Relaxed point defects in TaScSi2O8 (I-4m2)

Each is one defect in a periodic cell, named by the atoms that it adds and removes. Nearby atoms may have rearranged, and its site needn't be the most stable one. Unless it was free, the lattice is the bulk crystal's, which may come from another functional.

One interstitial H atom (HO168Sc21Si42Ta21, charge +1), loosely relaxed in r2SCAN:
253
Lattice="-12.9697 0 5.9084 -6.4848 -12.9697 0 3.2424 3.2424 14.7711" pbc="T T T"
O -3.235 -4.414 1.116
O -3.238 -2.06 1.113
Si -6.514 -9.726 1.462
Sc -3.241 -6.482 1.472
O -5.306 -6.479 1.837
O -1.143 -0.027 1.811
O -5.243 -9.877 2.478
O -7.742 -9.719 2.512
O -5.229 -3.238 2.512
Si -6.483 -6.481 2.95
Ta -9.74 -9.721 2.956
Ta -3.239 -3.245 2.953
Si -6.49 0.001 2.957
Si -0.091 0.016 3.017
O -9.702 -11.724 3.4
O -9.733 -7.735 3.396
O -9.724 -5.233 3.398
O -3.238 -5.235 3.394
O -3.227 -1.245 3.394
O -12.976 -11.796 4.076
O -6.584 -11.783 4.11
O -6.47 -7.668 4.052
O -6.486 -5.311 4.07
O -6.482 -1.174 4.073
Sc -12.977 -9.724 4.432
Sc -6.501 -9.713 4.448
Si -9.726 -6.484 4.43
Si -3.242 -6.481 4.432
Sc -6.48 -3.244 4.433
Si -9.748 -0.002 4.449
Si -3.232 -0.003 4.438
O -15.043 -9.728 4.803
O -10.908 -9.736 4.793
O -8.559 -9.716 4.795
O -4.417 -9.731 4.773
O -10.904 -3.249 4.795
O -8.548 -3.238 4.798
O -4.411 -3.237 4.791
O -2.062 -3.242 4.79
O -14.96 -6.489 5.469
O -10.977 -6.48 5.465
O -8.473 -6.491 5.461
O -4.494 -6.482 5.463
O -11.001 0.002 5.5
O -8.485 -0.012 5.477
O -4.487 0.003 5.461
O -1.988 -0.029 5.482
Si -16.22 -9.743 5.913
Si -9.733 -9.728 5.911
Ta -12.968 -6.479 5.911
Ta -6.484 -6.478 5.909
Si -9.727 -3.251 5.907
Si -3.236 -3.242 5.908
Ta -6.459 -0.001 5.899
Ta 0.002 0.001 5.94
O -6.487 -8.476 6.345
O -12.97 -4.46 6.339
O -12.969 -10.98 6.353
O -6.48 -10.976 6.368
O -12.968 -8.474 6.353
O -6.482 -4.488 6.351
O -6.475 -1.987 6.352
O -12.899 -1.928 6.396
O -16.211 -10.932 7.02
O -9.721 -10.906 7.022
O -16.228 -8.573 7.039
O -9.735 -8.552 7.024
O -9.72 -4.42 7.026
O -3.238 -4.418 7.021
O -9.744 -2.069 7.021
O -3.238 -2.067 7.025
Si -12.96 -9.726 7.382
Si -6.487 -9.718 7.39
Sc -9.727 -6.489 7.383
Sc -3.242 -6.482 7.386
Si -12.957 -3.223 7.387
Si -6.479 -3.239 7.386
Sc -9.598 -0.042 7.388
Sc -3.228 -0.003 7.394
O -14.145 -6.48 7.745
O -11.796 -6.471 7.742
O -7.66 -6.482 7.744
O -5.31 -6.482 7.744
O -5.282 0.004 7.748
O -7.616 -0.004 7.751
O -1.16 0 7.757
O -11.736 0.292 7.913
H -18.059 -11.694 7.963
O -14.215 -9.728 8.416
O -11.717 -9.731 8.421
O -7.737 -9.719 8.422
O -5.234 -9.719 8.416
O -14.214 -3.226 8.411
O -11.711 -3.243 8.425
O -7.735 -3.231 8.415
O -5.231 -3.24 8.421
O -1.247 -3.241 8.42
Ta -16.179 -9.718 8.869
Ta -9.727 -9.727 8.864
Si -12.969 -6.484 8.86
Si -6.485 -6.48 8.861
Ta -9.721 -3.258 8.871
Ta -3.239 -3.242 8.863
Si -6.443 0.002 8.873
Si 0.015 -0.001 8.875
O -16.162 -11.715 9.312
O -16.222 -7.736 9.305
O -9.73 -7.735 9.304
O -3.242 -7.737 9.303
O -9.726 -5.237 9.309
O -3.241 -5.233 9.304
O -9.721 -1.243 9.296
O -3.233 -1.248 9.308
O -3.233 1.252 9.31
O -12.969 -7.662 9.971
O -6.485 -7.655 9.976
O -12.97 -5.311 9.977
O -6.488 -5.304 9.975
O -12.949 -1.192 9.959
O -6.467 -1.175 9.981
O 0.011 -1.178 9.984
O -6.474 1.18 9.979
O 0.009 1.178 9.98
Sc -12.959 -9.725 10.344
Sc -6.494 -9.723 10.333
Si -9.73 -6.489 10.342
Si -3.245 -6.484 10.335
Sc -12.965 -3.261 10.34
Sc -6.478 -3.239 10.341
Si -9.717 0 10.344
Si -3.234 0.001 10.344
O -15.034 -9.71 10.7
O -10.902 -9.726 10.703
O -8.554 -9.724 10.705
O -4.429 -9.731 10.686
O -10.896 -3.24 10.702
O -8.549 -3.24 10.701
O -4.414 -3.239 10.703
O -2.062 -3.24 10.704
O -14.961 -6.488 11.372
O -10.98 -6.486 11.375
O -8.479 -6.484 11.375
O -4.494 -6.483 11.371
O -1.998 -6.485 11.377
O -10.987 0.017 11.356
O -8.473 -0.012 11.382
O -4.485 0.002 11.378
O -1.983 0 11.377
Si -16.218 -9.724 11.809
Si -9.729 -9.725 11.82
Ta -12.969 -6.488 11.82
Ta -6.49 -6.478 11.814
Si -9.722 -3.241 11.821
Si -3.239 -3.236 11.817
Ta -6.474 0 11.824
Ta 0.004 -0.002 11.821
O -12.969 -10.977 12.261
O -12.967 -8.477 12.259
O -6.494 -8.474 12.255
O -12.968 -4.493 12.259
O -6.485 -4.491 12.259
O -12.964 -1.991 12.261
O -6.481 -1.99 12.264
O 0.01 -1.991 12.266
O -0.011 1.992 12.256
O -16.217 -10.902 12.92
O -3.26 -8.556 12.907
O -16.223 -8.549 12.924
O -9.731 -8.55 12.935
O -9.723 -4.417 12.933
O -3.242 -4.411 12.934
O -9.728 -2.062 12.93
O -3.237 -2.062 12.934
O -3.243 2.07 12.935
Si -12.972 -9.726 13.294
Si -6.517 -9.725 13.279
Sc -9.73 -6.482 13.297
Sc -3.248 -6.465 13.276
Si -12.966 -3.245 13.296
Si -6.484 -3.242 13.295
Sc -9.714 0.001 13.296
Sc -3.235 0.005 13.298
O -14.146 -6.49 13.657
O -11.795 -6.487 13.66
O -7.662 -6.487 13.656
O -5.309 -6.484 13.657
O -11.786 -0.002 13.658
O -7.653 0.006 13.661
O -5.303 0.004 13.66
O -1.166 -0.001 13.657
O 1.191 0.021 13.666
O -14.225 -9.725 14.323
O -11.724 -9.726 14.332
O -7.742 -9.724 14.336
O -5.248 -9.73 14.302
O -11.716 -3.243 14.329
O -7.734 -3.241 14.329
O -5.232 -3.243 14.328
O -1.247 -3.245 14.331
Ta -3.293 -9.716 14.683
Ta -16.214 -9.726 14.757
Ta -9.738 -9.724 14.772
Si -12.972 -6.488 14.774
Si -6.488 -6.487 14.77
Ta -9.725 -3.243 14.772
Ta -3.241 -3.228 14.771
Si -6.478 0.004 14.776
Si 0.007 0.004 14.772
O -9.734 -7.737 15.218
O -3.279 -7.744 15.196
O -9.73 -5.235 15.218
O -3.233 -5.232 15.217
O -9.724 -1.25 15.213
O -3.239 -1.244 15.216
O -9.727 1.251 15.208
O -3.241 1.256 15.218
O -12.973 -7.661 15.894
O -6.476 -7.666 15.885
O -12.973 -5.313 15.89
O -6.49 -5.313 15.887
O -6.48 -1.172 15.889
O -6.48 1.178 15.894
Si -9.733 -6.486 16.25
Sc -12.967 -3.247 16.249
Sc -6.485 -3.242 16.244
Si -9.724 0.001 16.245
Sc -12.971 -9.727 16.255
Si -3.239 0.006 16.251
Sc -0.02 3.242 16.255
O -15.037 -9.733 16.603
O -10.908 -9.727 16.617
O -8.554 -9.722 16.618
O -10.902 -3.244 16.612
O -8.55 -3.241 16.611
O -4.417 -3.239 16.607
O -10.981 -6.488 17.289
O -8.481 -6.491 17.283
O -10.972 0.002 17.284
O -8.476 0.004 17.283
O -4.488 0.005 17.287
Si -16.222 -9.732 17.694
Ta -12.974 -6.485 17.73
Si -9.726 -3.245 17.724
Ta -6.48 -0.001 17.728
O -12.988 -8.479 18.186
O -12.973 -4.497 18.173
O -6.507 1.993 18.184
O -9.726 -4.416 18.844
O -9.729 -2.069 18.841
O -9.749 2.073 18.83
Si -12.967 -3.244 19.204
Sc -9.718 -0.018 19.188
O -14.158 -6.496 19.576

One interstitial H atom (HO168Sc21Si42Ta21, charge -1), loosely relaxed in r2SCAN:
253
Lattice="-12.9697 0 5.9084 -6.4848 -12.9697 0 3.2424 3.2424 14.7711" pbc="T T T"
O -3.248 -4.421 1.114
O -3.237 -2.067 1.119
Si -6.48 -9.732 1.475
Sc -3.241 -6.492 1.482
Sc -3.16 0 1.507
O -5.31 -6.482 1.838
O -1.079 -0.001 1.884
O -5.228 -9.766 2.507
O -7.73 -9.718 2.511
O -5.235 -3.245 2.507
Si -6.46 -0.001 2.943
Ta -9.714 -9.729 2.957
Si -6.485 -6.492 2.952
Ta -3.236 -3.243 2.955
Si 0.199 -0.001 2.993
O -9.713 -11.718 3.407
O -9.726 -7.736 3.395
O -9.726 -5.238 3.388
O -3.242 -5.234 3.397
O -3.229 -1.252 3.406
O -12.959 -11.793 4.057
O -6.558 -11.789 4.113
O -6.476 -7.668 4.067
O -6.485 -5.314 4.064
O -6.476 -1.178 4.057
Sc -12.963 -9.727 4.423
Sc -6.479 -9.748 4.441
Si -9.724 -6.484 4.427
Si -3.24 -6.487 4.429
Sc -6.485 -3.244 4.42
Si -3.232 -0.001 4.439
O -4.406 -9.759 4.793
O -15.029 -9.72 4.782
O -10.898 -9.727 4.794
O -8.548 -9.714 4.797
O -8.55 -3.251 4.778
O -2.067 -3.255 4.797
O -10.902 -3.242 4.777
O -4.418 -3.242 4.792
O -10.968 -0.002 5.394
O -8.464 -0.002 5.437
O -14.96 -6.488 5.467
O -10.974 -6.483 5.461
O -8.473 -6.486 5.46
O -4.49 -6.484 5.465
O -4.499 0 5.458
O -2.022 0 5.51
Si -16.206 -9.725 5.896
Si -9.723 -9.722 5.911
Ta -12.966 -6.482 5.907
Ta -6.481 -6.489 5.904
Si -9.727 -3.247 5.892
Si -3.243 -3.244 5.909
Ta -6.475 -0.001 5.897
Ta -0.017 0 5.933
O -12.961 -10.972 6.342
O -12.956 -8.473 6.343
O -6.473 -4.498 6.341
O -12.991 -2.014 6.321
O -6.479 -1.998 6.342
O -6.493 -10.976 6.377
O -6.479 -8.476 6.356
O -12.962 -4.5 6.359
O -16.195 -10.907 6.996
O -9.726 -10.897 7.027
O -16.212 -8.552 7.012
O -9.723 -8.546 7.023
O -9.731 -4.419 7.009
O -3.243 -4.42 7.023
O -9.715 -2.064 6.994
O -3.244 -2.07 7.026
Sc -9.699 -0.001 7.337
Si -12.957 -9.722 7.377
Si -6.484 -9.722 7.397
Sc -9.726 -6.478 7.387
Sc -3.24 -6.485 7.388
Si -12.97 -3.238 7.383
Si -6.476 -3.249 7.376
Sc -3.247 0.002 7.389
O -11.789 -0.001 7.562
O -14.142 -6.486 7.75
O -11.791 -6.487 7.746
O -7.657 -6.484 7.747
O -5.307 -6.484 7.749
O -7.647 0 7.704
O -5.309 0 7.749
O -1.197 0.001 7.775
O -14.204 -9.697 8.41
O -11.711 -9.725 8.416
O -7.735 -9.718 8.429
O -5.235 -9.722 8.429
O -14.22 -3.253 8.419
O -7.722 -3.274 8.408
O -1.253 -3.252 8.427
O -11.717 -3.204 8.414
O -5.23 -3.244 8.414
Si -6.502 0.001 8.848
Ta -16.191 -9.745 8.856
Ta -9.724 -9.727 8.867
Si -12.965 -6.479 8.863
Si -6.483 -6.486 8.863
Ta -9.71 -3.226 8.854
Ta -3.243 -3.24 8.865
Si -0.027 0.001 8.892
O -16.047 -11.663 9.297
O -16.219 -7.733 9.303
O -9.724 -7.736 9.309
O -3.238 -7.733 9.304
O -9.733 -5.237 9.302
O -3.243 -5.234 9.306
O -9.562 -1.306 9.295
O -3.253 -1.252 9.312
O -3.252 1.252 9.312
H -11.252 0 9.475
O -12.959 -7.655 9.977
O -6.484 -7.662 9.979
O -12.96 -5.301 9.975
O -6.478 -5.312 9.978
O -13.044 -1.182 10.022
O -6.514 -1.178 9.958
O -0.036 -1.176 10.004
O -6.514 1.179 9.958
O -0.033 1.177 10.005
Sc -12.971 -9.725 10.333
Si -9.723 -6.481 10.338
Si -3.24 -6.485 10.339
Sc -12.968 -3.224 10.348
Sc -6.491 -3.242 10.332
Si -9.9 0 10.265
Si -3.276 0 10.348
Sc -6.481 -9.727 10.352
O -15.019 -9.671 10.715
O -10.905 -9.724 10.704
O -8.55 -9.726 10.708
O -4.414 -9.724 10.696
O -8.538 -3.296 10.715
O -10.894 -3.21 10.7
O -4.424 -3.246 10.703
O -2.07 -3.246 10.706
O -8.553 -0.001 11.332
O -14.957 -6.482 11.37
O -10.972 -6.484 11.374
O -8.473 -6.486 11.374
O -4.49 -6.484 11.372
O -4.536 0 11.362
O -2.023 0 11.386
O -10.978 0 11.526
Si -16.201 -9.722 11.818
Si -9.728 -9.726 11.818
Ta -12.965 -6.483 11.813
Ta -6.481 -6.483 11.818
Si -9.72 -3.247 11.817
Si -3.248 -3.246 11.817
Ta -6.582 0 11.785
Ta -0.021 0.001 11.83
O -12.99 -10.976 12.247
O -6.509 -1.995 12.247
O -12.957 -8.472 12.261
O -6.475 -8.477 12.267
O -12.964 -4.493 12.263
O -6.478 -4.497 12.261
O -12.978 -1.993 12.286
O -0.008 -1.993 12.27
O 0.004 1.995 12.275
O -16.198 -10.887 12.944
O -16.222 -8.543 12.931
O -9.724 -8.55 12.931
O -3.252 -8.546 12.914
O -9.74 -4.424 12.932
O -3.245 -4.421 12.932
O -9.717 -2.082 12.944
O -3.247 -2.07 12.93
O -3.243 2.067 12.93
Si -12.966 -9.73 13.286
Si -6.483 -9.724 13.307
Sc -9.724 -6.485 13.294
Sc -3.24 -6.491 13.296
Si -12.971 -3.248 13.304
Si -6.489 -3.24 13.287
Sc -9.751 0.001 13.28
Sc -3.278 0 13.283
O -7.686 -0.003 13.641
O -5.332 -0.005 13.644
O -14.142 -6.481 13.654
O -11.79 -6.48 13.655
O -7.657 -6.489 13.66
O -5.308 -6.48 13.654
O -11.81 0.001 13.719
O -1.192 0.003 13.663
O 1.162 -0.008 13.656
O -14.214 -9.718 14.324
O -11.715 -9.734 14.32
O -7.738 -9.724 14.327
O -7.734 -3.252 14.327
O -11.723 -3.248 14.339
O -5.237 -3.237 14.321
O -1.251 -3.248 14.329
O -5.245 -9.724 14.357
Ta -16.208 -9.73 14.769
Ta -9.711 -9.73 14.772
Si -12.966 -6.482 14.766
Si -6.48 -6.488 14.773
Ta -9.728 -3.239 14.77
Ta -3.244 -3.243 14.769
Si -6.504 -0.004 14.752
Si -0.011 0 14.774
O -9.72 -7.734 15.213
O -3.258 -7.714 15.185
O -9.721 -5.233 15.214
O -3.232 -5.227 15.222
O -9.733 -1.257 15.221
O -3.246 -1.254 15.21
O -3.243 1.248 15.21
O -9.731 1.255 15.221
O -12.963 -7.66 15.875
O -6.472 -7.663 15.89
O -12.967 -5.308 15.883
O -6.481 -5.31 15.884
O -6.501 -1.178 15.873
O -6.501 1.171 15.868
Sc -12.957 -9.73 16.229
Si -9.718 -6.484 16.246
Sc -6.487 -3.244 16.241
Si -9.741 0 16.247
Si -3.242 -0.003 16.242
Sc -12.971 -3.241 16.257
O -15.028 -9.724 16.607
O -10.882 -9.728 16.6
O -8.521 -9.729 16.608
O -10.905 -3.241 16.616
O -8.551 -3.243 16.611
O -4.42 -3.245 16.609
O -14.956 -6.483 17.275
O -10.97 -6.48 17.275
O -8.468 -6.485 17.281
O -10.993 -0.004 17.28
O -8.487 -0.002 17.277
O -4.497 -0.007 17.268
Si -16.208 -9.727 17.718
Ta -12.964 -6.486 17.715
Si -9.726 -3.239 17.725
Ta -6.492 -0.002 17.708
O -12.94 -8.474 18.141
O -6.457 1.987 18.137
O -12.967 -4.492 18.167
O -9.723 -4.417 18.837
O -9.728 -2.065 18.841
O -9.741 2.061 18.821
Si -12.952 -9.73 19.167
Si -12.969 -3.246 19.206
Sc -9.736 0.005 19.203
O -14.137 -6.487 19.55
Ta -16.209 -9.727 20.67
